Relaxed structures: Ni5Al3 with Sb on 4 of 9 Al sites

The cell and atoms relaxed within their starting symmetry. The learned potential PET-MAD chose the sites of any additives.

The crystal (Al5Ni15Sb4), relaxed in r2SCAN:
{"group": "Cm", "cell": {"a": 11.004, "b": 6.632, "c": 8.681, "beta": 107.67}, "sites": [["Al", "2a", 0.0011, 0.5, 0.995], ["Al", "2a", 0.0955, 0, 0.3127], ["Al", "2a", 0.169, 0, 0.6562], ["Al", "2a", 0.3376, 0.5, 0.3328], ["Al", "2a", 0.4276, 0, 0.6415], ["Ni", "2a", 0.0035, 0, 0.0054], ["Ni", "2a", 0.163, 0.5, 0.6647], ["Ni", "2a", 0.3311, 0, 0.3363], ["Ni", "4b", 0.08, 0.2537, 0.8281], ["Ni", "4b", 0.1655, 0.2943, 0.1728], ["Ni", "4b", 0.2508, 0.24, 0.4986], ["Ni", "4b", 0.3331, 0.1993, 0.831], ["Ni", "4b", 0.4205, 0.2564, 0.1703], ["Ni", "4b", 0.4992, 0.2925, 0.5004], ["Sb", "2a", 0.0705, 0.5, 0.3605], ["Sb", "2a", 0.2373, 0, 0.0283], ["Sb", "2a", 0.2619, 0.5, 0.9756], ["Sb", "2a", 0.404, 0.5, 0.6884]]}
